Relaxed structures: Pm-3m NbRh3(100) on F-43m GaSb(100)

5 cells of NbRh3(100) on 4 of GaSb(100), with [02-1] along [01-1]; the film is strained by +0.1% and +0.1% in the plane and +0.0% along its normal. The learned potential PET-MAD placed the film on the substrate, for up to three pairs of terminations. DFT then relaxed up to 6 Å on each side of the interface, with the rest of the substrate held and the rest of the film rigid, and the same atoms of each slab alone.

The interface (32 Ga, 15 Nb, 45 Rh and 32 Sb atoms), relaxed in r2SCAN+rVV10:
124
Lattice="0 8.6404 0 -8.6404 0 0 0 0 48" pbc="T T F"
Sb -2.249 0.001 6.749
Sb -6.569 4.321 6.749
Ga -2.153 1.584 8.737
Ga -6.476 2.728 8.734
Ga -6.473 5.904 8.737
Ga -2.156 7.048 8.734
Sb -8.637 2.159 10.158
Sb -4.316 2.17 10.154
Sb -8.636 6.491 10.154
Sb -4.317 6.479 10.158
Ga -8.618 0.004 11.709
Ga -4.343 0.006 11.698
Ga -4.298 4.324 11.709
Ga -0.023 4.326 11.698
Sb -6.48 0 13.238
Sb -2.16 0 13.238
Sb -6.48 4.32 13.238
Sb -2.16 4.32 13.238
Ga -6.48 2.16 14.766
Ga -2.16 2.16 14.766
Ga -6.48 6.48 14.766
Ga -2.16 6.48 14.766
Sb -4.32 2.16 16.293
Sb 0 2.16 16.293
Sb -4.32 6.48 16.293
Sb 0 6.48 16.293
Ga -4.32 0 17.82
Ga 0 0 17.82
Ga -4.32 4.32 17.82
Ga 0 4.32 17.82
Sb -6.48 0 19.348
Sb -2.16 0 19.348
Sb -6.48 4.32 19.348
Sb -2.16 4.32 19.348
Ga -6.48 2.16 20.875
Ga -2.16 2.16 20.875
Ga -6.48 6.48 20.875
Ga -2.16 6.48 20.875
Sb -4.32 2.16 22.403
Sb 0 2.16 22.403
Sb -4.32 6.48 22.403
Sb 0 6.48 22.403
Ga -4.32 0 23.93
Ga 0 0 23.93
Ga -4.32 4.32 23.93
Ga 0 4.32 23.93
Sb -6.48 0 25.458
Sb -2.16 0 25.458
Sb -6.48 4.32 25.458
Sb -2.16 4.32 25.458
Ga -6.185 2.139 27.024
Ga -2.458 2.175 27.008
Ga -6.772 6.502 27.023
Ga -1.859 6.465 27.008
Sb -0.005 2.122 27.941
Sb -4.312 6.509 27.941
Sb -4.295 2.152 29.1
Sb -0.022 6.48 29.099
Sb -2.157 4.316 29.909
Sb -6.478 8.636 29.899
Ga -0.664 0.803 30.11
Ga -7.943 3.505 30.069
Ga -5.012 5.125 30.068
Ga -3.652 7.827 30.11
Rh -4.721 0.886 31.667
Rh -7.343 1.717 31.731
Rh -3.903 3.415 31.655
Rh -0.411 5.215 31.656
Rh -5.612 6.913 31.731
Rh -8.234 7.743 31.665
Rh -1.293 2.594 31.75
Rh -6.477 4.315 31.81
Rh -3.022 6.035 31.75
Rh -2.157 8.635 31.816
Rh -0.396 0.843 33.606
Nb -3.015 1.723 33.59
Rh -5.62 2.579 33.612
Nb -8.238 3.477 33.587
Rh -2.157 4.315 33.602
Nb -4.717 5.153 33.587
Rh -7.335 6.051 33.612
Nb -1.3 6.906 33.59
Rh -3.919 7.786 33.606
Nb -6.478 8.635 33.559
Rh -7.338 1.717 35.549
Rh -1.291 2.579 35.54
Rh -3.883 3.457 35.543
Rh -6.477 4.314 35.549
Rh -0.432 5.173 35.543
Rh -3.023 6.05 35.54
Rh -5.617 6.912 35.549
Rh -2.157 8.635 35.543
Rh -4.753 0.861 35.55
Rh -8.201 7.768 35.55
Nb -3.022 1.724 37.422
Nb -8.206 3.452 37.422
Nb -4.75 5.18 37.422
Nb -1.294 6.909 37.422
Nb -6.478 8.637 37.422
Rh -0.429 0.857 37.461
Rh -5.613 2.585 37.461
Rh -2.157 4.313 37.461
Rh -7.341 6.041 37.461
Rh -3.885 7.769 37.461
Rh -4.75 0.858 39.409
Rh -7.342 1.722 39.41
Rh -1.293 2.586 39.409
Rh -3.886 3.45 39.41
Rh -6.478 4.314 39.409
Rh -0.429 5.178 39.41
Rh -3.021 6.042 39.409
Rh -5.614 6.906 39.41
Rh -8.206 7.77 39.409
Rh -2.158 8.634 39.41
Nb -3.02 1.722 41.215
Nb -8.204 3.45 41.215
Nb -4.748 5.178 41.215
Nb -1.292 6.906 41.215
Nb -6.476 8.634 41.215
Rh -0.426 0.86 41.267
Rh -5.61 2.588 41.267
Rh -2.154 4.316 41.267
Rh -7.338 6.045 41.267
Rh -3.882 7.773 41.267

The strained slab of Pm-3m NbRh3(100) alone (15 Nb and 45 Rh atoms), relaxed in r2SCAN+rVV10:
60
Lattice="0 8.6404 0 -8.6404 0 0 0 0 23.04" pbc="T T F"
Rh -4.748 0.857 6.761
Rh -7.341 1.721 6.761
Rh -1.292 2.585 6.761
Rh -3.885 3.449 6.761
Rh -6.477 4.313 6.761
Rh -0.428 5.177 6.761
Rh -3.021 6.041 6.761
Rh -5.613 6.905 6.761
Rh -8.205 7.769 6.761
Rh -2.156 8.634 6.761
Nb -3.021 1.721 8.491
Nb -8.205 3.449 8.491
Nb -4.749 5.177 8.491
Nb -1.293 6.905 8.491
Nb -6.477 8.633 8.491
Rh -0.428 0.857 8.607
Rh -5.613 2.585 8.607
Rh -2.156 4.313 8.607
Rh -7.341 6.041 8.607
Rh -3.885 7.769 8.607
Rh -4.748 0.857 10.522
Rh -7.341 1.721 10.522
Rh -1.292 2.585 10.522
Rh -3.885 3.449 10.522
Rh -6.477 4.313 10.522
Rh -0.428 5.177 10.522
Rh -3.02 6.041 10.522
Rh -5.613 6.905 10.522
Rh -8.205 7.769 10.522
Rh -2.157 8.633 10.522
Rh -0.428 0.855 12.434
Nb -3.021 1.723 12.394
Rh -5.612 2.583 12.434
Nb -8.205 3.451 12.394
Rh -2.156 4.312 12.434
Nb -4.749 5.179 12.394
Rh -7.34 6.04 12.434
Nb -1.293 6.907 12.394
Rh -3.884 7.768 12.434
Nb -6.477 8.635 12.394
Rh -4.749 0.856 14.382
Rh -7.341 1.72 14.383
Rh -1.293 2.584 14.382
Rh -3.885 3.449 14.383
Rh -6.477 4.313 14.382
Rh -0.429 5.177 14.383
Rh -3.021 6.041 14.382
Rh -5.613 6.905 14.383
Rh -8.205 7.769 14.382
Rh -2.157 8.633 14.383
Rh -0.425 0.859 16.24
Nb -3.019 1.72 16.188
Rh -5.609 2.587 16.24
Nb -8.203 3.448 16.188
Rh -2.153 4.315 16.24
Nb -4.747 5.176 16.188
Rh -7.337 6.043 16.24
Nb -1.291 6.905 16.188
Rh -3.881 7.771 16.24
Nb -6.475 8.633 16.188

The interface (32 Ga, 15 Nb, 45 Rh and 32 Sb atoms), relaxed in r2SCAN+rVV10:
124
Lattice="0 8.6404 0 -8.6404 0 0 0 0 48" pbc="T T F"
Ga -8.632 -0.001 7.382
Ga -4.312 4.32 7.382
Sb -6.141 0 7.498
Sb -2.484 0.003 7.502
Sb -6.805 4.323 7.502
Sb -1.821 4.32 7.498
Ga -6.482 2.159 9.105
Ga -2.161 2.16 9.107
Ga -6.481 6.48 9.107
Ga -2.162 6.48 9.105
Sb -4.321 2.171 10.678
Sb 0 2.151 10.679
Sb -4.32 6.472 10.679
Sb -0.001 6.491 10.678
Ga -4.32 0 12.198
Ga 0 0 12.198
Ga -4.32 4.32 12.198
Ga 0 4.32 12.198
Sb -6.48 0 13.725
Sb -2.16 0 13.725
Sb -6.48 4.32 13.725
Sb -2.16 4.32 13.725
Ga -6.48 2.16 15.252
Ga -2.16 2.16 15.252
Ga -6.48 6.48 15.252
Ga -2.16 6.48 15.252
Sb -4.32 2.16 16.78
Sb 0 2.16 16.78
Sb -4.32 6.48 16.78
Sb 0 6.48 16.78
Ga -4.32 0 18.307
Ga 0 0 18.307
Ga -4.32 4.32 18.307
Ga 0 4.32 18.307
Sb -6.48 0 19.835
Sb -2.16 0 19.835
Sb -6.48 4.32 19.835
Sb -2.16 4.32 19.835
Ga -6.48 2.16 21.362
Ga -2.16 2.16 21.362
Ga -6.48 6.48 21.362
Ga -2.16 6.48 21.362
Sb -4.32 2.16 22.89
Sb 0 2.16 22.89
Sb -4.32 6.48 22.89
Sb 0 6.48 22.89
Ga -4.32 0 24.417
Ga 0 0 24.417
Ga -4.32 4.32 24.417
Ga 0 4.32 24.417
Sb -6.48 0.041 25.9
Sb -2.137 4.449 25.889
Sb -6.489 4.249 26.039
Sb -2.178 8.63 25.98
Ga -2.283 2.265 27.34
Ga -6.471 6.527 27.437
Ga -1.903 6.506 27.639
Ga -6.34 2.058 27.681
Sb -0.132 2.215 28.884
Sb -4.251 6.517 28.902
Sb -4.007 3.323 29.215
Sb -8.328 7.671 29.248
Ga -4.966 0.686 29.518
Ga -0.617 4.96 29.513
Rh -0.582 0.786 31.08
Rh -3.178 1.634 31.117
Rh -5.782 2.526 31.118
Rh -2.346 4.215 31.131
Rh -4.948 5.108 31.059
Rh -7.508 5.927 31.093
Rh -1.494 6.836 31.072
Rh -6.655 8.537 31.134
Rh -8.325 3.341 31.167
Rh -4.05 7.687 31.161
Nb -7.521 1.607 32.947
Nb -0.588 5.122 32.93
Nb -5.778 6.822 32.938
Rh -4.911 0.789 32.982
Rh -1.464 2.502 32.978
Nb -4.081 3.343 32.952
Rh -6.643 4.245 32.992
Rh -3.196 5.938 32.969
Rh -8.402 7.671 32.971
Nb -2.317 8.551 32.959
Rh -0.601 0.772 34.915
Rh -3.19 1.644 34.915
Rh -5.782 2.504 34.928
Rh -8.377 3.372 34.92
Rh -2.329 4.229 34.916
Rh -4.92 5.091 34.922
Rh -7.516 5.954 34.926
Rh -1.468 6.814 34.914
Rh -4.06 7.684 34.911
Rh -6.648 8.548 34.907
Rh -4.92 0.771 36.83
Nb -7.513 1.638 36.79
Rh -1.464 2.499 36.83
Nb -4.057 3.366 36.79
Rh -6.648 4.227 36.83
Nb -0.6 5.094 36.79
Rh -3.192 5.955 36.83
Nb -5.785 6.822 36.79
Rh -8.376 7.683 36.83
Nb -2.329 8.55 36.79
Rh -0.6 0.772 38.777
Rh -3.192 1.636 38.778
Rh -5.784 2.5 38.777
Rh -8.377 3.364 38.778
Rh -2.328 4.228 38.777
Rh -4.921 5.092 38.778
Rh -7.513 5.956 38.777
Rh -1.464 6.82 38.778
Rh -4.056 7.684 38.777
Rh -6.649 8.548 38.778
Rh -4.917 0.774 40.635
Nb -7.511 1.636 40.584
Rh -1.461 2.502 40.635
Nb -4.055 3.364 40.584
Rh -6.645 4.23 40.635
Nb -0.599 5.092 40.584
Rh -3.189 5.958 40.635
Nb -5.783 6.82 40.584
Rh -8.373 7.686 40.635
Nb -2.327 8.548 40.584

The interface (32 Ga, 15 Nb, 45 Rh and 32 Sb atoms), relaxed in r2SCAN+rVV10:
124
Lattice="0 8.6404 0 -8.6404 0 0 0 0 48" pbc="T T F"
Ga -8.632 -0.001 7.296
Ga -4.312 4.32 7.296
Sb -6.141 0 7.412
Sb -2.484 0.003 7.416
Sb -6.805 4.323 7.416
Sb -1.821 4.32 7.412
Ga -6.482 2.159 9.018
Ga -2.161 2.16 9.021
Ga -6.481 6.48 9.021
Ga -2.162 6.48 9.018
Sb -4.321 2.171 10.592
Sb 0 2.151 10.593
Sb -4.32 6.472 10.593
Sb -0.001 6.491 10.592
Ga -4.32 0 12.111
Ga 0 0 12.111
Ga -4.32 4.32 12.111
Ga 0 4.32 12.111
Sb -6.48 0 13.639
Sb -2.16 0 13.639
Sb -6.48 4.32 13.639
Sb -2.16 4.32 13.639
Ga -6.48 2.16 15.166
Ga -2.16 2.16 15.166
Ga -6.48 6.48 15.166
Ga -2.16 6.48 15.166
Sb -4.32 2.16 16.694
Sb 0 2.16 16.694
Sb -4.32 6.48 16.694
Sb 0 6.48 16.694
Ga -4.32 0 18.221
Ga 0 0 18.221
Ga -4.32 4.32 18.221
Ga 0 4.32 18.221
Sb -6.48 0 19.748
Sb -2.16 0 19.748
Sb -6.48 4.32 19.748
Sb -2.16 4.32 19.748
Ga -6.48 2.16 21.276
Ga -2.16 2.16 21.276
Ga -6.48 6.48 21.276
Ga -2.16 6.48 21.276
Sb -4.32 2.16 22.803
Sb 0 2.16 22.803
Sb -4.32 6.48 22.803
Sb 0 6.48 22.803
Ga -4.32 0 24.331
Ga 0 0 24.331
Ga -4.32 4.32 24.331
Ga 0 4.32 24.331
Sb -6.492 0.04 25.74
Sb -2.177 4.348 25.8
Sb -6.473 4.261 25.975
Sb -2.147 8.572 25.951
Ga -6.426 6.593 27.317
Ga -2.214 2.207 27.362
Ga -6.379 1.996 27.516
Ga -1.955 6.37 27.553
Sb -0.048 2.352 28.861
Sb -4.264 6.814 28.86
Sb -3.901 3.581 29.247
Sb -8.15 7.774 29.226
Ga -4.936 0.97 29.341
Ga -0.666 5.117 29.395
Rh -0.493 0.959 31.13
Rh -5.661 2.697 31.233
Rh -7.511 6.127 31.238
Rh -4.016 7.97 31.178
Rh -2.272 4.431 31.261
Nb -4.916 5.345 31.301
Nb -1.474 7.036 31.35
Nb -6.58 0.12 31.427
Nb -3.045 1.812 31.378
Nb -8.236 3.561 31.36
Rh -2.251 0.099 33.15
Rh -7.432 1.833 33.142
Rh -1.375 2.692 33.13
Rh -0.559 5.306 33.149
Rh -3.164 6.172 33.111
Rh -5.734 7.031 33.128
Rh -8.339 7.891 33.132
Rh -4.825 0.987 33.162
Rh -3.986 3.577 33.152
Rh -6.571 4.443 33.155
Nb -6.581 0.115 35.138
Rh -0.529 0.98 35.102
Nb -3.127 1.848 35.134
Rh -5.715 2.713 35.105
Nb -8.315 3.576 35.137
Rh -2.266 4.433 35.086
Nb -4.851 5.296 35.14
Rh -7.449 6.162 35.098
Nb -1.399 7.02 35.133
Rh -3.991 7.885 35.098
Rh -2.263 0.115 37.015
Rh -4.855 0.978 37.015
Rh -7.447 1.843 37.015
Rh -1.399 2.706 37.015
Rh -3.991 3.571 37.015
Rh -6.583 4.434 37.015
Rh -0.534 5.299 37.015
Rh -3.127 6.162 37.015
Rh -5.719 7.027 37.015
Rh -8.312 7.89 37.015
Rh -0.535 0.977 38.949
Rh -5.719 2.705 38.949
Rh -2.263 4.433 38.949
Rh -7.447 6.161 38.949
Rh -3.991 7.889 38.949
Nb -6.582 0.115 38.99
Nb -3.126 1.843 38.99
Nb -8.311 3.571 38.99
Nb -4.854 5.299 38.99
Nb -1.398 7.027 38.99
Rh -2.262 0.113 40.744
Rh -4.852 0.976 40.744
Rh -7.446 1.841 40.744
Rh -1.395 2.704 40.744
Rh -3.99 3.569 40.744
Rh -6.58 4.432 40.744
Rh -0.534 5.297 40.744
Rh -3.123 6.16 40.744
Rh -5.718 7.025 40.744
Rh -8.308 7.888 40.744

The strained slab of Pm-3m NbRh3(100) alone (15 Nb and 45 Rh atoms), relaxed in r2SCAN+rVV10:
60
Lattice="0 8.6404 0 -8.6404 0 0 0 0 23.04" pbc="T T F"
Rh -0.561 0.979 6.731
Rh -5.745 2.707 6.731
Rh -2.289 4.436 6.731
Rh -7.473 6.164 6.731
Rh -4.017 7.892 6.731
Nb -6.607 0.113 6.878
Nb -3.151 1.842 6.878
Nb -8.335 3.57 6.878
Nb -4.879 5.298 6.878
Nb -1.423 7.026 6.878
Rh -2.288 0.114 8.631
Rh -4.88 0.978 8.631
Rh -7.472 1.842 8.631
Rh -1.424 2.707 8.631
Rh -4.016 3.57 8.631
Rh -6.608 4.435 8.631
Rh -0.56 5.298 8.631
Rh -3.152 6.163 8.631
Rh -5.744 7.027 8.631
Rh -8.336 7.891 8.631
Nb -6.608 0.114 10.64
Rh -0.56 0.978 10.592
Nb -3.152 1.843 10.64
Rh -5.744 2.706 10.592
Nb -8.336 3.571 10.64
Rh -2.288 4.434 10.592
Nb -4.88 5.299 10.64
Rh -7.472 6.162 10.592
Nb -1.424 7.027 10.64
Rh -4.016 7.89 10.592
Rh -2.288 0.115 12.51
Rh -4.88 0.978 12.51
Rh -7.472 1.843 12.51
Rh -1.424 2.706 12.51
Rh -4.016 3.571 12.51
Rh -6.609 4.434 12.51
Rh -0.56 5.299 12.51
Rh -3.152 6.162 12.51
Rh -5.744 7.027 12.51
Rh -8.337 7.89 12.51
Rh -0.56 0.977 14.444
Rh -5.745 2.705 14.444
Rh -2.288 4.433 14.444
Rh -7.473 6.161 14.444
Rh -4.016 7.889 14.444
Nb -6.608 0.115 14.485
Nb -3.151 1.843 14.485
Nb -8.336 3.571 14.485
Nb -4.88 5.299 14.485
Nb -1.423 7.027 14.485
Rh -2.287 0.113 16.239
Rh -4.877 0.976 16.239
Rh -7.471 1.841 16.239
Rh -1.421 2.704 16.239
Rh -4.015 3.569 16.239
Rh -6.605 4.432 16.239
Rh -0.559 5.297 16.239
Rh -3.149 6.16 16.239
Rh -5.743 7.025 16.239
Rh -8.333 7.888 16.239
